Relaxed structures: R-3m B13C2(01-15) on I4/mcm Ir3Si(101)

2 cells of B13C2(01-15) on 4 of Ir3Si(101), with [2-1-10] along [11-1]; the film is strained by +1.8% and −4.6% in the plane and +0.8% along its normal. The learned potential PET-MAD placed the film on the substrate, for up to three pairs of terminations. DFT then relaxed up to 6 Å on each side of the interface, with the rest of the substrate held and the rest of the film rigid, and the same atoms of each slab alone.

The interface (130 B, 20 C, 72 Ir and 24 Si atoms), relaxed in r2SCAN+rVV10:
246
Lattice="-2.6138 4.7622 0 -15.6828 -9.5245 0 0 0 38.4" pbc="T T F"
Ir -14.063 -8.208 7.477
Si -15.552 -5.526 7.533
Si -10.324 -5.526 7.533
Ir -11.449 -3.446 7.477
Ir -6.222 -3.446 7.477
Si -7.711 -0.764 7.533
Si -2.483 -0.764 7.533
Ir -3.608 1.316 7.477
Ir -13.143 -5.507 7.638
Ir -10.529 -0.744 7.638
Ir -5.301 -0.744 7.638
Ir -2.688 4.018 7.638
Ir -16.679 -7.657 7.815
Ir -14.066 -2.895 7.815
Ir -8.838 -2.895 7.815
Ir -6.224 1.867 7.815
Ir -14.711 -6.649 9.54
Ir -12.097 -1.886 9.54
Ir -6.869 -1.886 9.54
Ir -4.255 2.876 9.54
Si -15.684 -8.846 9.663
Si -13.07 -4.084 9.663
Si -7.843 -4.084 9.663
Si -5.229 0.678 9.663
Ir -15.66 -4.081 9.817
Ir -10.432 -4.081 9.817
Ir -7.818 0.681 9.817
Ir -2.591 0.681 9.817
Ir -17.308 -6.274 10.046
Ir -12.081 -6.274 10.046
Ir -9.467 -1.511 10.046
Ir -4.239 -1.511 10.046
Ir -14.015 -5.175 11.653
Ir -8.787 -5.175 11.653
Ir -6.173 -0.413 11.653
Ir -0.946 -0.413 11.653
Si -13.078 -7.395 11.946
Si -10.464 -2.633 11.946
Si -5.237 -2.633 11.946
Si -2.623 2.13 11.946
Ir -15.68 -7.382 11.968
Ir -13.066 -2.62 11.968
Ir -7.839 -2.62 11.968
Ir -5.225 2.142 11.968
Ir -16.646 -4.833 12.231
Ir -11.419 -4.833 12.231
Ir -8.805 -0.07 12.231
Ir -3.577 -0.07 12.231
Ir -14.719 -3.775 13.842
Ir -9.492 -3.775 13.842
Ir -6.878 0.987 13.842
Ir -1.65 0.987 13.842
Si -15.62 -5.979 14.065
Si -2.621 -1.264 14.088
Ir -10.461 -1.192 14.128
Si -7.807 -1.2 14.095
Ir -5.196 -1.213 14.092
Ir -2.637 3.545 14.094
Ir -13.054 -5.96 14.167
Si -10.469 -5.956 14.153
Ir -14.662 -8.166 14.418
Ir -6.86 -3.367 14.401
Ir -4.289 1.308 14.431
Ir -12.12 -3.371 14.463
Ir -16.611 -7.052 15.931
Ir -8.781 -2.234 15.993
Ir -14.004 -2.28 16.122
Ir -6.186 2.385 16.079
Si -15.791 -9.281 16.153
Si -7.878 -4.493 16.25
Ir -15.579 -4.498 16.328
Ir -10.475 -4.466 16.328
Ir -2.625 0.129 16.27
Si -13.106 -4.511 16.362
Ir -7.96 0.311 16.394
Ir -6.113 -1.741 16.544
Ir -3.561 2.751 16.511
Si -5.07 0.343 16.617
Ir -14.013 -6.734 16.674
Ir -11.405 -1.864 16.653
Ir -17.336 -5.54 17.968
Ir -12.168 -5.548 18.291
Ir -7.497 -3.12 18.263
Si -2.543 1.47 18.266
Ir -9.403 -1.013 18.428
Si -7.67 1.462 18.449
Si -13.064 -7.919 18.524
Ir -15.821 -7.778 18.478
Ir -4.188 -1.137 18.518
Si -10.755 -3.09 18.566
Ir -1.56 -0.683 18.735
Ir -9.518 -5.018 18.806
Ir -13.125 -2.964 18.77
Ir -4.844 1.528 18.758
Ir -14.777 -5.313 19.054
Ir -6.727 -0.592 19.289
B -16.486 -6.297 19.968
C -17.768 -5.476 20.033
B -7.026 -4.071 20.026
C -8.511 -3.505 20.046
B -8.478 -1.977 20.024
B -14.831 -8.734 20.079
B -2.666 -0.572 20.542
B -11.753 -2.979 20.599
B -12.591 -1.442 20.608
B -3.595 0.95 20.567
B -16.154 -7.777 20.751
B -13.723 -6.109 20.781
B -9.553 -0.838 20.755
B -3.416 3.932 20.796
B -8.925 -4.678 20.945
B -13.416 -2.962 20.945
B -4.405 -0.585 20.857
B -7.113 0.675 20.89
B -15.389 -6.285 21.308
B -7.907 -0.914 21.344
B -1.893 0.931 21.317
B -14.521 -7.775 21.417
B -10.965 -1.606 21.385
B -8.749 0.587 21.456
C -12.605 -5.599 21.739
B -3.384 -1.643 21.842
C -6.143 1.542 21.776
B -11.212 -6.346 21.899
B -12.406 -4.031 21.873
B -4.73 0.831 21.893
B -10.841 -3.215 22.129
B -3.213 1.777 22.133
B -1.847 -0.723 22.163
B -9.709 -5.46 22.307
C -9.485 -3.931 22.287
C -3.06 3.33 22.254
B -15.867 -5.507 22.737
B -13.744 -3.199 22.716
B -4.644 -0.792 22.709
B -16.736 -3.958 22.77
B -6.671 -3.256 22.785
B -7.524 -1.718 22.757
B -13.118 -6.007 23.06
B -11.198 -1.761 23.101
B -2.122 0.756 23.053
B -6.674 1.202 23.105
B -17.619 -5.523 23.156
B -8.409 -3.22 23.186
B -15.096 -4.064 23.428
B -5.924 -1.73 23.436
B -12.058 -3.288 23.478
B -12.971 -1.761 23.514
B -2.989 -0.86 23.487
B -3.841 0.716 23.461
C -10.119 -1.02 24.01
C -1.014 1.406 23.997
B -15.286 -8.841 24.115
B -16.514 -6.533 24.081
B -7.339 -4.199 24.133
B -8.718 -1.741 24.098
B -13.749 -7.951 24.329
B -14.981 -5.641 24.283
B -5.81 -3.292 24.327
B -7.206 -0.845 24.308
C -13.572 -6.369 24.372
C -7.028 0.733 24.404
B -10.776 -5.676 24.934
B -11.672 -4.132 24.931
B -4.241 1.468 24.934
B -5.137 3.012 24.931
B -17.782 -5.672 24.987
B -8.634 -3.291 24.987
B -15.267 -4.187 25.227
B -6.119 -1.806 25.227
B -10.617 -1.379 25.298
B -1.469 1.002 25.298
B -12.521 -5.686 25.37
B -5.987 1.457 25.37
B -10.004 -4.202 25.607
B -3.47 2.941 25.607
B -16.121 -5.744 25.667
B -17.009 -4.202 25.662
B -6.972 -3.363 25.667
B -7.861 -1.821 25.662
C -14.166 -3.465 26.113
C -5.018 -1.084 26.113
B -11.418 -6.665 26.258
B -12.798 -4.22 26.278
B -3.65 -1.839 26.278
B -4.884 0.478 26.258
B -9.891 -5.774 26.471
B -11.278 -3.319 26.488
B -2.129 -0.938 26.488
B -3.356 1.37 26.471
C -11.106 -1.737 26.61
C -1.957 0.644 26.61
B -14.865 -8.172 27.134
B -12.694 -5.805 27.148
B -8.331 -1.029 27.134
B -6.16 1.338 27.148
B -15.76 -6.62 27.152
B -9.225 0.524 27.152
B -10.182 -4.307 27.379
B -14.713 -3.901 27.356
B -5.564 -1.52 27.356
B -3.648 2.836 27.379
B -10.07 -1.018 27.593
B -0.922 1.363 27.593
B -14.038 -6.674 27.809
B -11.032 -5.873 27.837
B -11.917 -4.352 27.829
B -7.504 0.47 27.809
B -4.497 1.27 27.837
B -5.383 2.791 27.829
C -9.227 -3.621 28.45
C -2.693 3.522 28.45
B -15.503 -9.216 28.459
B -16.971 -6.681 28.525
B -7.823 -4.3 28.525
B -8.969 -2.072 28.459
B -13.921 -8.297 28.651
B -15.344 -5.787 28.688
C -15.135 -4.23 28.727
B -6.196 -3.406 28.688
C -5.987 -1.849 28.727
B -7.387 -1.154 28.651
B -13.924 -3.49 29.208
B -12.275 -3.468 29.229
B -13.127 -2.01 29.183
B -4.776 -1.109 29.208
B -3.127 -1.087 29.229
B -3.979 0.371 29.183
B -10.255 -1.133 29.383
B -1.106 1.248 29.383
B -14.378 -6.905 29.497
B -7.844 0.239 29.497
B -10.134 -3.767 29.614
B -3.599 3.377 29.614
B -15.143 -8.276 29.877
B -15.947 -6.865 29.909
B -11.551 -2.107 29.93
B -8.608 -1.133 29.877
B -9.413 0.278 29.909
B -2.403 0.274 29.93
B -10.077 -5.814 30.498
B -3.543 1.329 30.498
B -11.408 -3.511 30.777
B -2.259 -1.129 30.777
C -10.454 -4.525 30.946
C -3.919 2.619 30.946

The strained slab of R-3m B13C2(01-15) alone (130 B and 20 C atoms), relaxed in r2SCAN+rVV10:
150
Lattice="-2.6138 4.7622 0 -15.6828 -9.5245 0 0 0 25.6" pbc="T T F"
C -8.854 -3.535 7.03
C -2.291 3.911 7.08
B -15.208 -8.978 7.349
B -7.588 -4.141 7.262
B -9.174 -2.15 7.292
B -16.974 -6.608 7.381
B -16.323 -7.901 8.04
B -9.745 -0.845 7.99
B -2.681 -0.762 8.038
B -12.024 -2.931 8.082
B -12.806 -1.458 8.064
B -3.543 0.661 8.09
B -3.444 3.735 8.146
B -9.495 -4.48 8.152
B -13.589 -2.889 8.438
B -4.309 -0.705 8.414
B -9.047 0.661 8.522
B -14.672 -7.97 8.606
B -13.903 -6.538 8.62
B -7.492 0.861 8.63
B -11.132 -1.635 8.696
B -1.965 0.751 8.697
B -15.692 -6.628 8.876
B -8.364 -0.791 8.963
C -12.836 -5.642 9.197
C -6.217 1.415 9.186
B -12.654 -4.062 9.255
B -3.418 -1.773 9.337
B -4.814 0.678 9.272
B -11.425 -6.354 9.381
B -11.056 -3.25 9.516
B -3.297 1.657 9.521
C -9.693 -3.952 9.6
C -3.137 3.196 9.591
B -9.891 -5.456 9.734
B -1.881 -0.91 9.698
B -16.013 -5.585 10.136
B -16.89 -4.061 10.134
B -6.843 -3.278 10.122
B -7.701 -1.737 10.138
B -4.741 -0.906 10.148
B -13.936 -3.222 10.16
B -17.759 -5.616 10.525
B -8.589 -3.271 10.521
B -11.361 -1.785 10.459
B -2.225 0.631 10.458
B -13.339 -5.949 10.559
B -6.635 1.043 10.55
B -15.251 -4.135 10.822
B -6.08 -1.784 10.814
B -12.24 -3.305 10.864
B -13.123 -1.815 10.915
B -3.121 -0.919 10.92
B -3.951 0.61 10.853
C -10.279 -1.071 11.391
C -1.141 1.336 11.395
B -15.426 -8.921 11.493
B -16.659 -6.61 11.473
B -7.502 -4.246 11.484
B -8.883 -1.804 11.484
B -13.911 -8.036 11.711
B -15.129 -5.705 11.687
B -5.977 -3.351 11.683
B -7.356 -0.908 11.703
C -13.739 -6.465 11.813
C -7.197 0.673 11.796
B -10.924 -5.74 12.322
B -11.819 -4.196 12.319
B -4.389 1.403 12.322
B -5.285 2.947 12.319
B -8.781 -3.355 12.376
B -2.247 3.788 12.376
B -15.415 -4.251 12.615
B -6.267 -1.87 12.615
B -10.765 -1.444 12.687
B -1.617 0.937 12.687
B -12.669 -5.751 12.759
B -6.135 1.393 12.759
B -10.152 -4.267 12.996
B -3.618 2.877 12.996
B -16.268 -5.808 13.056
B -17.157 -4.266 13.051
B -7.12 -3.427 13.056
B -8.009 -1.885 13.051
C -14.314 -3.53 13.502
C -5.165 -1.149 13.502
B -11.566 -6.73 13.646
B -5.031 0.414 13.646
B -12.946 -4.285 13.666
B -3.797 -1.904 13.666
B -10.039 -5.838 13.86
B -11.425 -3.384 13.876
B -2.277 -1.003 13.876
B -3.504 1.305 13.86
C -11.253 -1.801 13.999
C -2.105 0.58 13.999
B -15.013 -8.237 14.522
B -15.908 -6.684 14.54
B -12.842 -5.87 14.537
B -8.478 -1.093 14.522
B -9.373 0.459 14.54
B -6.308 1.274 14.537
B -14.86 -3.966 14.744
B -5.712 -1.585 14.744
B -10.33 -4.372 14.768
B -3.795 2.772 14.768
B -10.218 -1.083 14.982
B -1.07 1.298 14.982
B -14.186 -6.738 15.198
B -11.18 -5.937 15.225
B -12.065 -4.416 15.218
B -7.651 0.405 15.198
B -4.645 1.206 15.225
B -5.531 2.727 15.218
B -15.651 -9.28 15.848
C -9.375 -3.685 15.839
B -9.117 -2.137 15.848
C -2.841 3.458 15.839
B -17.119 -6.745 15.914
B -7.97 -4.364 15.914
B -14.069 -8.362 16.039
B -7.535 -1.218 16.039
B -15.492 -5.851 16.076
C -15.283 -4.295 16.115
B -6.344 -3.47 16.076
C -6.135 -1.914 16.115
B -14.072 -3.554 16.597
B -12.423 -3.533 16.617
B -13.275 -2.074 16.572
B -4.924 -1.173 16.597
B -3.274 -1.152 16.617
B -4.127 0.307 16.572
B -10.403 -1.198 16.772
B -1.254 1.183 16.772
B -14.526 -6.969 16.886
B -7.991 0.174 16.886
B -10.281 -3.831 17.003
B -3.747 3.312 17.003
B -15.291 -8.34 17.266
B -16.095 -6.93 17.298
B -11.699 -2.171 17.318
B -8.756 -1.197 17.266
B -9.561 0.214 17.298
B -2.551 0.21 17.318
B -10.225 -5.879 17.887
B -3.69 1.265 17.887
B -11.556 -3.575 18.166
B -2.407 -1.194 18.166
C -10.601 -4.589 18.335
C -4.067 2.554 18.335
